Relaxed surfaces of Sc2Ni3Si4 (Cmce)

Miller indices refer to the conventional cell with roughly a = 5.2 Å, b = 13.8 Å, c = 6.9 Å. A slab's termination, or an adsorbate's site, needn't be the most stable one. Unless it was free, the lattice is the bulk crystal's, which may come from another functional.

A (101) slab (30 Ni, 20 Sc and 40 Si atoms), relaxed in r2SCAN:
90
Lattice="8.5581 0 0 0 13.7101 0 0 0 23.9455" pbc="T T F"
Sc 5.412 1.704 7.509
Sc 1.132 12.006 7.509
Si 7.998 0.761 7.681
Si 3.719 12.949 7.681
Si 6.031 4.407 7.84
Si 1.584 4.458 7.782
Si 3.625 6.002 7.792
Si 7.904 7.708 7.792
Si 1.752 9.303 7.84
Si 5.863 9.252 7.782
Ni 8.129 3.138 7.945
Ni 3.85 10.572 7.945
Ni 5.781 6.758 7.995
Ni 1.502 6.952 7.995
Ni 3.793 3.731 8.122
Ni 8.072 9.979 8.122
Sc 2.083 1.483 8.214
Sc 6.362 12.227 8.214
Sc 8.043 5.409 9.383
Sc 3.764 8.301 9.383
Ni 0.04 0.019 9.898
Si 6.469 0.87 9.88
Si 4.167 2.397 9.885
Ni 6.409 3.181 9.903
Si 2.157 5.936 9.9
Si 6.436 7.774 9.9
Ni 2.13 10.529 9.903
Si 8.446 11.313 9.885
Si 2.19 12.84 9.88
Ni 4.319 13.691 9.898
Si 0.082 2.405 10.003
Ni 2.093 3.639 9.973
Ni 6.372 10.071 9.973
Si 4.361 11.305 10.003
Sc 4.816 5.383 10.324
Sc 0.537 8.327 10.324
Sc 2.193 1.426 11.56
Sc 6.472 12.284 11.56
Si 6.92 4.396 11.853
Si 2.641 9.314 11.853
Si 4.861 0.877 11.973
Ni 4.861 3.188 11.973
Ni 0.582 3.643 11.973
Si 0.582 5.955 11.973
Ni 2.721 6.855 11.973
Ni 7 6.855 11.973
Si 4.861 7.755 11.973
Ni 4.861 10.067 11.973
Ni 0.582 10.522 11.973
Si 0.582 12.834 11.973
Si 2.802 4.396 12.093
Si 7.081 9.314 12.093
Sc 7.529 1.426 12.386
Sc 3.25 12.284 12.386
Sc 4.905 5.383 13.622
Sc 0.626 8.327 13.622
Si 1.082 2.405 13.943
Si 5.361 11.305 13.943
Ni 1.124 0.019 14.047
Ni 3.312 3.181 14.043
Ni 7.628 3.639 13.973
Si 7.564 5.936 14.046
Si 3.285 7.774 14.046
Ni 3.349 10.071 13.973
Ni 7.591 10.529 14.043
Ni 5.403 13.691 14.047
Si 3.253 0.87 14.065
Si 5.554 2.397 14.061
Si 1.275 11.313 14.061
Si 7.532 12.84 14.065
Sc 1.678 5.409 14.563
Sc 5.957 8.301 14.563
Sc 7.638 1.483 15.731
Sc 3.359 12.227 15.731
Ni 5.928 3.731 15.824
Ni 1.649 9.979 15.824
Ni 1.592 3.138 16
Ni 3.941 6.758 15.95
Ni 8.22 6.952 15.95
Ni 5.871 10.572 16
Si 3.691 4.407 16.105
Si 7.97 9.303 16.105
Si 8.138 4.458 16.164
Si 6.097 6.002 16.153
Si 1.818 7.708 16.153
Si 3.859 9.252 16.164
Si 1.723 0.761 16.265
Si 6.002 12.949 16.265
Sc 4.31 1.704 16.437
Sc 0.031 12.006 16.437

A (111) slab (18 Ni, 12 Sc and 24 Si atoms), relaxed in r2SCAN with the first 18 atoms held:
54
Lattice="7.3251 0 0 -1.8201 8.3623 0 0 0 26.1833" pbc="T T F"
Si 6.043 4.695 11.394
Sc 5.976 1.944 11.621
Sc 1.349 3.626 11.675
Si 1.282 0.874 11.903
Sc 0.439 6.712 12.451
Ni 3.435 1.343 12.564
Ni 2.98 5.623 12.704
Si 3.207 7.968 12.838
Si 4.117 3.575 12.989
Si 5.133 6.092 13.366
Ni 0 0 13.62
Ni -0.91 4.181 13.62
Si 0.372 2.271 13.874
Si 1.388 4.788 14.251
Si 2.298 0.394 14.402
Ni 2.525 2.739 14.536
Ni 2.07 7.019 14.676
Sc 5.066 1.65 14.789
Si 0.781 1.802 7.42
Sc -1.199 7.415 7.775
Sc 3.421 0.84 7.863
Si 1.386 6.529 7.945
Sc 2.287 3.955 8.464
Ni 3.55 6.899 8.662
Si 6.087 0.785 8.854
Si 5.047 5.046 8.938
Ni 4.816 2.719 9.032
Si -0.311 3.263 9.166
Ni 0.927 1.35 9.717
Ni 0.064 5.504 9.652
Si 0.424 7.8 9.944
Si 3.145 1.997 10.348
Si 2.31 5.98 10.439
Ni 2.565 8.328 10.598
Ni 3.861 4.247 10.79
Sc 5.093 7.219 10.826
Si 4.214 7.505 15.348
Sc 4.13 4.737 15.548
Sc -0.473 6.418 15.615
Si -0.55 3.697 15.894
Sc 0.356 1.168 16.478
Ni 1.644 4.088 16.456
Ni 1.115 8.355 16.708
Si 3.237 2.328 16.758
Si 2.394 6.435 16.935
Si 5.124 0.487 17.389
Ni 5.398 2.776 17.459
Ni 4.639 6.906 17.51
Si 5.764 5.008 17.98
Ni 0.63 5.688 18.092
Si -0.545 7.652 18.236
Si 0.336 3.384 18.348
Ni 1.856 1.636 18.36
Sc 3.075 4.362 18.623

A (010) slab (12 Ni, 8 Sc and 16 Si atoms), relaxed in r2SCAN with the first 14 atoms held:
36
Lattice="5.1637 0 0 0 6.8247 0 0 0 28.0525" pbc="T T F"
Ni 1.291 5.119 11.519
Ni 3.873 5.119 11.519
Ni 1.291 1.706 12.005
Ni 3.873 1.706 12.005
Si 2.582 3.543 12.733
Si 0 6.694 12.733
Sc 0 4.083 13.747
Sc 2.582 6.154 13.747
Si 1.291 1.706 14.305
Si 3.873 1.706 14.305
Ni 0 0 15.189
Ni 2.582 3.412 15.189
Si 1.291 5.119 16.073
Si 3.873 5.119 16.073
Si 1.291 1.706 7.486
Si 3.873 1.706 7.486
Ni 2.582 0.161 8.531
Ni 0 3.252 8.531
Si 1.291 5.119 9.119
Si 3.873 5.119 9.119
Sc 0 0.617 9.779
Sc 2.582 2.796 9.779
Si 2.582 0.138 10.84
Si 0 3.274 10.84
Sc 2.582 0.657 16.677
Sc 0 2.756 16.677
Si 0 0.15 17.618
Si 2.582 3.263 17.618
Ni 1.291 5.119 18.355
Ni 3.873 5.119 18.355
Ni 1.291 1.706 18.946
Ni 3.873 1.706 18.946
Si 0 3.566 19.664
Si 2.582 6.671 19.664
Sc 2.582 3.838 20.355
Sc 0 6.399 20.355

A (110) slab (18 Ni, 12 Sc and 24 Si atoms), relaxed in r2SCAN:
54
Lattice="6.8247 0 0 0 7.3251 0 0 0 28.7738" pbc="T T F"
Si 5.125 3.081 7.543
Si 6.744 6.717 7.656
Sc 4.232 0.46 7.848
Ni 4.99 5.236 8.328
Ni 6.785 1.762 8.444
Ni 1.722 5.713 8.56
Sc 2.738 3.248 8.812
Si 0.108 4.147 8.937
Si 1.747 0.591 9.077
Si 5.09 2.173 9.89
Si 3.531 5.916 9.922
Sc 6.133 6.851 10.319
Ni 3.396 0.895 10.749
Ni 5.229 4.306 10.708
Ni 1.623 4.74 10.859
Sc 0.675 2.267 11.226
Si 3.293 3.205 11.566
Si 1.722 6.926 11.61
Si 5.101 1.271 12.291
Si 6.691 4.985 12.377
Sc 4.082 5.956 12.685
Ni 5.055 3.418 13.121
Ni 0.008 0.004 13.153
Ni 1.752 3.881 13.252
Sc 2.734 1.345 13.664
Si 0.12 2.311 13.989
Si 1.705 6.043 14.072
Si 5.118 0.372 14.702
Si 3.533 4.104 14.784
Sc 6.147 5.07 15.11
Ni 5.164 2.534 15.522
Ni 3.42 6.411 15.621
Ni 1.643 2.997 15.653
Sc 0.669 0.459 16.089
Si 3.279 1.43 16.397
Si 1.689 5.144 16.483
Si 6.706 3.21 17.208
Si 5.134 6.814 17.164
Sc 4.087 4.148 17.547
Ni 5.035 1.675 17.915
Ni 6.808 5.52 18.025
Ni 1.817 2.109 18.066
Sc 2.721 6.889 18.454
Si 0.118 0.499 18.851
Si 1.678 4.242 18.884
Si 5.16 5.824 19.697
Si 3.52 2.268 19.836
Sc 6.15 3.167 19.961
Ni 5.134 0.702 20.214
Ni 3.373 4.653 20.33
Ni 1.578 1.179 20.446
Sc 0.819 5.955 20.926
Si 3.332 7.023 21.118
Si 1.713 3.334 21.231
